Relaxed structures from a DFT study of the recoil ejection of Ge from the surface of bare Si0.5Ge0.5(100), with buckled dimers (p(2×2))

They can include metastable forms, forms that only their symmetry keeps from distorting, and reference structures, such as a clean host or a free molecule. Many lattices were held, and may come from another functional. Learned potentials proposed many of the starting structures, and made any amorphous part.

A slab (28 Ge, 16 H and 28 Si atoms), relaxed in r2SCAN with the first 32 atoms held:
72
Lattice="11.0667 0 0 0 11.0667 0 0 0 23.5" pbc="T T F"
H 3.598 0.842 2.015
H 9.121 0.841 2.006
H 4.704 1.916 2.021
H 10.257 1.954 2.036
H 0.807 3.582 2.037
H 6.372 3.599 2.016
H 1.93 4.685 2.029
H 7.483 4.721 2.046
H 9.133 6.326 2.044
H 3.584 6.371 2
H 4.724 7.489 2.036
H 10.237 7.505 2.044
H 0.831 9.102 2.049
H 6.342 9.119 2.042
H 1.928 10.234 2.016
H 7.467 10.225 2.018
Ge 2.767 0 2.959
Ge 8.3 0 2.959
Si 0 2.767 2.959
Ge 5.533 2.767 2.959
Ge 2.767 5.533 2.959
Si 8.3 5.533 2.959
Si 0 8.3 2.959
Si 5.533 8.3 2.959
Si 1.383 1.383 4.343
Ge 6.917 1.383 4.343
Si 4.15 4.15 4.343
Ge 9.683 4.15 4.343
Si 1.383 6.917 4.343
Si 6.917 6.917 4.343
Ge 4.15 9.683 4.343
Ge 9.683 9.683 4.343
Si 2.709 2.831 5.668
Si 0.046 5.525 5.701
Ge 5.546 5.516 5.723
Ge 2.772 8.252 5.74
Si 8.239 8.325 5.682
Si 5.539 11.062 5.717
Ge 0.008 0.031 5.764
Ge 8.35 2.715 5.787
Ge 4.092 1.407 6.981
Ge 9.64 6.915 6.971
Si 1.42 9.68 7.05
Si 1.349 4.144 7.134
Si 6.957 4.139 7.059
Si 9.735 1.38 7.242
Ge 4.185 6.901 7.229
Ge 6.889 9.685 7.175
Ge 5.539 2.772 8.406
Si 8.274 5.542 8.354
Ge 11.055 8.318 8.389
Si 2.763 11.053 8.359
Si 0.043 2.764 8.575
Ge 2.728 5.491 8.624
Si 5.54 8.308 8.645
Ge 8.348 11.049 8.654
Si 1.479 1.324 9.836
Si 4.064 9.745 9.845
Ge 9.617 4.204 9.869
Si 7.016 6.879 9.853
Ge 6.992 1.523 10.035
Ge 4.063 3.987 10.046
Ge 1.455 7.081 10.019
Si 9.643 9.507 9.99
Si 4.861 0.705 10.642
Si 6.188 4.841 10.642
Si 0.643 10.357 10.606
Si 10.392 6.308 10.661
Ge 3.112 2.185 11.531
Ge 7.906 3.323 11.544
Ge 8.656 7.818 11.494
Ge 2.402 8.883 11.497
